Relaxed structures from a DFT study of SiMeCl3 adsorbed on bare RuAl(110)

They can include metastable forms and reference structures, such as a clean host or a free molecule. Learned potentials proposed many of the starting structures, and made any amorphous part.

A slab (Al32CCl3H3Ru32Si), relaxed in r2SCAN+rVV10 with the first 32 atoms held:
72
Lattice="11.9071 0 0 -5.9535 8.4196 0 0 0 27" pbc="T T F"
Al 1.488 0 5
Al 4.465 0 5
Al 7.442 0 5
Al 10.419 0 5
Ru 0 2.105 5
Ru 2.977 2.105 5
Ru 5.954 2.105 5
Ru 8.93 2.105 5
Al -1.488 4.21 5
Al 1.488 4.21 5
Al 4.465 4.21 5
Al 7.442 4.21 5
Ru -2.977 6.315 5
Ru 0 6.315 5
Ru 2.977 6.315 5
Ru 5.954 6.315 5
Ru 0 0 7.105
Ru 2.977 0 7.105
Ru 5.954 0 7.105
Ru 8.93 0 7.105
Al -1.488 2.105 7.105
Al 1.488 2.105 7.105
Al 4.465 2.105 7.105
Al 7.442 2.105 7.105
Ru -2.977 4.21 7.105
Ru 0 4.21 7.105
Ru 2.977 4.21 7.105
Ru 5.954 4.21 7.105
Al -4.465 6.315 7.105
Al -1.488 6.315 7.105
Al 1.488 6.315 7.105
Al 4.465 6.315 7.105
Al 1.488 0 9.186
Al 4.464 0.005 9.182
Al 7.443 0 9.186
Ru -0.004 2.108 9.187
Ru 2.971 2.115 9.188
Ru 5.96 2.115 9.189
Ru 8.934 2.109 9.188
Al -1.488 4.21 9.184
Al 1.496 4.21 9.208
Al 4.465 4.211 9.244
Al 7.434 4.211 9.208
Ru -2.973 6.311 9.188
Ru -0.004 6.311 9.19
Ru 2.974 6.305 9.194
Ru 5.956 6.305 9.193
Al 4.466 8.414 9.184
Al 4.463 2.115 11.234
Ru 2.978 0.005 11.282
Ru 5.946 0.005 11.277
Ru 8.939 -0.001 11.279
Ru 11.904 0 11.283
Al 1.477 2.099 11.268
Al 7.454 2.092 11.272
Al 10.42 2.1 11.29
Ru -2.957 4.212 11.276
Ru -0.021 4.215 11.277
Al -4.456 6.325 11.269
Al -1.49 6.327 11.291
Al 1.479 6.33 11.274
Al 4.468 6.306 11.26
Ru 2.947 4.209 11.382
Ru 5.984 4.205 11.382
H 4.474 1.26 13.98
Cl 2.793 4.275 13.986
Cl 6.136 4.276 13.988
Si 4.465 3.522 14.943
C 4.465 1.69 14.986
H 3.573 1.34 15.508
H 5.351 1.341 15.521
Cl 4.464 4.306 16.821

A slab (Al32CCl3H3Ru32Si), relaxed in r2SCAN+rVV10 with the first 32 atoms held:
72
Lattice="11.9071 0 0 -5.9535 8.4196 0 0 0 27" pbc="T T F"
Al 1.488 0 5
Al 4.465 0 5
Al 7.442 0 5
Al 10.419 0 5
Ru 0 2.105 5
Ru 2.977 2.105 5
Ru 5.954 2.105 5
Ru 8.93 2.105 5
Al -1.488 4.21 5
Al 1.488 4.21 5
Al 4.465 4.21 5
Al 7.442 4.21 5
Ru -2.977 6.315 5
Ru 0 6.315 5
Ru 2.977 6.315 5
Ru 5.954 6.315 5
Ru 0 0 7.105
Ru 2.977 0 7.105
Ru 5.954 0 7.105
Ru 8.93 0 7.105
Al -1.488 2.105 7.105
Al 1.488 2.105 7.105
Al 4.465 2.105 7.105
Al 7.442 2.105 7.105
Ru -2.977 4.21 7.105
Ru 0 4.21 7.105
Ru 2.977 4.21 7.105
Ru 5.954 4.21 7.105
Al -4.465 6.315 7.105
Al -1.488 6.315 7.105
Al 1.488 6.315 7.105
Al 4.465 6.315 7.105
Ru -0.004 2.098 9.225
Ru 2.974 2.107 9.195
Ru 5.958 2.105 9.195
Ru 8.931 2.098 9.226
Al -1.491 4.224 9.205
Al 1.483 4.215 9.187
Al 4.468 4.207 9.158
Al 7.447 4.217 9.186
Ru -2.981 6.316 9.184
Ru 0.003 6.313 9.185
Ru 2.983 6.326 9.199
Ru 5.947 6.33 9.198
Al -4.455 8.416 9.182
Al -1.489 8.414 9.209
Al 1.478 8.413 9.18
Al 4.464 8.416 9.241
Al 1.488 6.212 11.246
Al 7.446 6.224 11.243
Al 4.465 6.313 11.244
Al -1.493 6.429 11.236
Al 4.474 2.025 11.267
Al 10.416 1.999 11.265
Al 1.481 2.227 11.289
Al 7.444 2.221 11.291
Ru 3.036 4.192 11.257
Ru 5.903 4.199 11.259
Ru -2.927 4.257 11.333
Ru -0.058 4.253 11.326
Ru -3.059 8.394 11.299
Ru 0.082 8.383 11.29
Ru -5.876 8.37 11.484
Ru 2.891 8.368 11.485
Si 4.462 8.204 13.097
Cl -1.495 3.424 13.202
Cl 1.615 0.82 13.255
Cl 7.318 0.82 13.26
C 4.453 8.336 14.95
H 10.306 0.969 15.228
H 3.607 7.787 15.367
H 5.384 7.952 15.369

A slab (Al32CCl3H3Ru32Si), relaxed in rev-vdW-DF2 with the first 32 atoms held:
72
Lattice="11.9714 0 0 -5.9857 8.465 0 0 0 27.1458" pbc="T T F"
Al 1.496 0 5.027
Al 4.489 0 5.027
Al 7.482 0 5.027
Al 10.475 0 5.027
Ru 0 2.116 5.027
Ru 2.993 2.116 5.027
Ru 5.986 2.116 5.027
Ru 8.978 2.116 5.027
Al -1.496 4.233 5.027
Al 1.496 4.233 5.027
Al 4.489 4.233 5.027
Al 7.482 4.233 5.027
Ru -2.993 6.349 5.027
Ru 0 6.349 5.027
Ru 2.993 6.349 5.027
Ru 5.986 6.349 5.027
Ru 0 0 7.143
Ru 2.993 0 7.143
Ru 5.986 0 7.143
Ru 8.978 0 7.143
Al -1.496 2.116 7.143
Al 1.496 2.116 7.143
Al 4.489 2.116 7.143
Al 7.482 2.116 7.143
Ru -2.993 4.233 7.143
Ru 0 4.233 7.143
Ru 2.993 4.233 7.143
Ru 5.986 4.233 7.143
Al -4.489 6.349 7.143
Al -1.496 6.349 7.143
Al 1.496 6.349 7.143
Al 4.489 6.349 7.143
Al 1.496 0 9.226
Ru 0.004 2.113 9.238
Ru 2.989 2.112 9.239
Ru 5.983 2.105 9.242
Ru 8.981 2.106 9.242
Al -1.498 4.232 9.229
Al 1.496 4.238 9.226
Al 4.49 4.232 9.229
Al 7.483 4.227 9.227
Ru -2.997 6.352 9.237
Ru -0.006 6.359 9.236
Ru 2.999 6.359 9.237
Ru 5.989 6.353 9.238
Al 4.498 0 9.252
Al 7.482 0.001 9.287
Al 10.466 0.001 9.252
Ru 0.022 0.003 11.32
Ru 2.971 0.004 11.32
Al 7.483 2.11 11.341
Ru 0.002 4.237 11.325
Ru 2.986 4.237 11.321
Ru 5.993 4.232 11.322
Ru 8.975 4.232 11.326
Al 1.496 6.356 11.312
Al -1.488 2.128 11.351
Al 1.495 2.129 11.376
Al 4.481 2.131 11.355
Al -1.508 6.34 11.351
Al 4.501 6.336 11.355
Al 7.483 6.343 11.374
Ru -0.03 8.463 11.425
Ru 3.023 8.461 11.425
Cl 5.796 0.076 14.04
Cl 9.167 0.071 14.04
H 1.501 5.515 14.062
Si 1.495 7.793 15.016
C 1.493 5.949 15.076
H 0.591 5.601 15.602
H 2.386 5.602 15.617
Cl 7.48 0.151 16.893

A slab (Al32CCl3H3Ru32Si), relaxed in vdW-DF2 with the first 32 atoms held:
72
Lattice="12.2309 0 0 -6.1155 8.6486 0 0 0 27.7344" pbc="T T F"
Al 1.528 0 5.136
Al 4.586 0 5.136
Al 7.644 0 5.136
Al 10.702 0 5.136
Ru 0 2.162 5.136
Ru 3.058 2.162 5.136
Ru 6.116 2.162 5.136
Ru 9.173 2.162 5.136
Al -1.529 4.324 5.136
Al 1.529 4.324 5.136
Al 4.586 4.324 5.136
Al 7.644 4.324 5.136
Ru -3.058 6.487 5.136
Ru 0 6.487 5.136
Ru 3.058 6.487 5.136
Ru 6.116 6.487 5.136
Ru 0 0 7.298
Ru 3.058 0 7.298
Ru 6.116 0 7.298
Ru 9.173 0 7.298
Al -1.528 2.162 7.298
Al 1.529 2.162 7.298
Al 4.586 2.162 7.298
Al 7.644 2.162 7.298
Ru -3.058 4.324 7.298
Ru 0 4.324 7.298
Ru 3.058 4.324 7.298
Ru 6.116 4.324 7.298
Al -4.586 6.487 7.298
Al -1.528 6.487 7.298
Al 1.529 6.487 7.298
Al 4.586 6.487 7.298
Al 1.529 0 9.427
Al 4.594 0 9.443
Al 10.695 0.001 9.443
Ru 0.002 2.159 9.436
Ru 3.056 2.159 9.437
Ru 6.114 2.156 9.438
Ru 9.174 2.157 9.438
Al -1.529 4.324 9.43
Al 1.529 4.326 9.428
Al 4.587 4.324 9.43
Al 7.645 4.322 9.429
Ru -3.06 6.489 9.436
Ru -0.004 6.491 9.433
Ru 3.062 6.492 9.433
Ru 6.117 6.489 9.436
Al 7.644 0 9.461
Ru 0.011 0.002 11.574
Ru 3.046 0.002 11.574
Ru 6.102 0 11.624
Ru 9.186 -0.001 11.623
Al -1.525 2.17 11.601
Al 1.529 2.17 11.616
Al 4.582 2.171 11.602
Al 7.645 2.165 11.592
Ru -3.058 4.326 11.579
Ru 0 4.325 11.579
Ru 3.055 4.325 11.576
Ru 6.118 4.326 11.577
Al -1.534 6.481 11.598
Al 1.529 6.484 11.564
Al 4.592 6.479 11.601
Al 7.644 6.483 11.615
H 1.504 5.682 14.641
Cl 5.951 0.039 14.772
Cl 9.333 0.014 14.781
C 1.503 6.036 15.676
Si 1.519 7.897 15.731
H 2.387 5.643 16.182
H 0.608 5.659 16.175
Cl 1.519 8.593 17.683

A slab (Al32CCl3H3Ru32Si), relaxed in rev-vdW-DF2 with the first 32 atoms held:
72
Lattice="11.9714 0 0 -5.9857 8.465 0 0 0 27.1458" pbc="T T F"
Al 1.496 0 5.027
Al 4.489 0 5.027
Al 7.482 0 5.027
Al 10.475 0 5.027
Ru 0 2.116 5.027
Ru 2.993 2.116 5.027
Ru 5.986 2.116 5.027
Ru 8.978 2.116 5.027
Al -1.496 4.233 5.027
Al 1.496 4.233 5.027
Al 4.489 4.233 5.027
Al 7.482 4.233 5.027
Ru -2.993 6.349 5.027
Ru 0 6.349 5.027
Ru 2.993 6.349 5.027
Ru 5.986 6.349 5.027
Ru 0 0 7.143
Ru 2.993 0 7.143
Ru 5.986 0 7.143
Ru 8.978 0 7.143
Al -1.496 2.116 7.143
Al 1.496 2.116 7.143
Al 4.489 2.116 7.143
Al 7.482 2.116 7.143
Ru -2.993 4.233 7.143
Ru 0 4.233 7.143
Ru 2.993 4.233 7.143
Ru 5.986 4.233 7.143
Al -4.489 6.349 7.143
Al -1.496 6.349 7.143
Al 1.496 6.349 7.143
Al 4.489 6.349 7.143
Ru 2.991 2.115 9.243
Ru 5.989 2.113 9.242
Al -1.499 4.249 9.243
Al 1.49 4.239 9.235
Al 4.492 4.23 9.196
Al 7.488 4.241 9.234
Ru 0.005 6.349 9.237
Ru -2.999 6.352 9.236
Ru 2.999 6.364 9.25
Ru 5.979 6.367 9.248
Al -4.485 8.463 9.226
Al 1.493 8.459 9.224
Ru -0.003 2.108 9.269
Ru 8.98 2.109 9.269
Al -1.496 8.457 9.258
Al 4.487 8.462 9.292
Al 10.472 2.013 11.325
Ru 3.065 4.204 11.298
Ru 5.92 4.213 11.3
Al 1.504 6.233 11.335
Al 7.479 6.245 11.333
Al 4.488 6.346 11.316
Al -1.5 6.468 11.324
Ru -3.084 8.436 11.337
Ru 0.093 8.425 11.331
Al 4.498 2.018 11.352
Al 1.484 2.247 11.364
Al 7.489 2.243 11.364
Ru -2.933 4.278 11.372
Ru -0.067 4.275 11.368
Ru -5.905 8.42 11.539
Ru 2.905 8.419 11.542
Si 4.487 8.266 13.165
Cl 1.636 0.784 13.334
Cl 7.345 0.792 13.338
Cl -1.505 3.471 13.278
C 4.488 8.403 15.031
H 10.49 1.004 15.309
H 3.58 7.945 15.449
H 5.378 7.915 15.452

A slab (Al32CCl3H3Ru32Si), relaxed in vdW-DF2 with the first 32 atoms held:
72
Lattice="12.2309 0 0 -6.1155 8.6486 0 0 0 27.7344" pbc="T T F"
Al 1.528 0 5.136
Al 4.586 0 5.136
Al 7.644 0 5.136
Al 10.702 0 5.136
Ru 0 2.162 5.136
Ru 3.058 2.162 5.136
Ru 6.116 2.162 5.136
Ru 9.173 2.162 5.136
Al -1.529 4.324 5.136
Al 1.529 4.324 5.136
Al 4.586 4.324 5.136
Al 7.644 4.324 5.136
Ru -3.058 6.487 5.136
Ru 0 6.487 5.136
Ru 3.058 6.487 5.136
Ru 6.116 6.487 5.136
Ru 0 0 7.298
Ru 3.058 0 7.298
Ru 6.116 0 7.298
Ru 9.173 0 7.298
Al -1.528 2.162 7.298
Al 1.529 2.162 7.298
Al 4.586 2.162 7.298
Al 7.644 2.162 7.298
Ru -3.058 4.324 7.298
Ru 0 4.324 7.298
Ru 3.058 4.324 7.298
Ru 6.116 4.324 7.298
Al -4.586 6.487 7.298
Al -1.528 6.487 7.298
Al 1.529 6.487 7.298
Al 4.586 6.487 7.298
Ru 3.051 2.16 9.443
Ru 6.124 2.159 9.442
Al -1.531 4.339 9.432
Al 1.519 4.334 9.434
Al 4.589 4.32 9.385
Al 7.654 4.336 9.434
Ru -3.063 6.488 9.427
Ru 0.004 6.486 9.429
Ru 3.06 6.506 9.444
Ru 6.111 6.509 9.443
Al -4.578 8.644 9.413
Al 1.521 8.641 9.41
Ru -0.001 2.147 9.49
Ru 9.172 2.148 9.492
Al -1.529 8.639 9.463
Al 4.584 8.642 9.501
Ru 3.143 4.302 11.539
Ru 6.034 4.311 11.541
Al 4.584 6.487 11.526
Al 4.597 2.049 11.57
Al 10.702 2.028 11.572
Al 1.518 2.334 11.622
Al 7.646 2.33 11.624
Ru -2.987 4.393 11.605
Ru -0.076 4.393 11.599
Al 1.537 6.357 11.571
Al 7.645 6.368 11.568
Al -1.535 6.638 11.561
Ru -3.169 8.614 11.571
Ru 0.114 8.601 11.565
Ru -6.032 8.572 11.797
Ru 2.967 8.573 11.802
Si 4.585 8.348 13.439
Cl -1.539 3.41 13.617
Cl 1.671 1.015 13.681
Cl 7.513 1.021 13.688
C 4.587 8.443 15.328
H 10.757 0.844 15.627
H 5.454 7.917 15.734
H 3.671 8.009 15.733
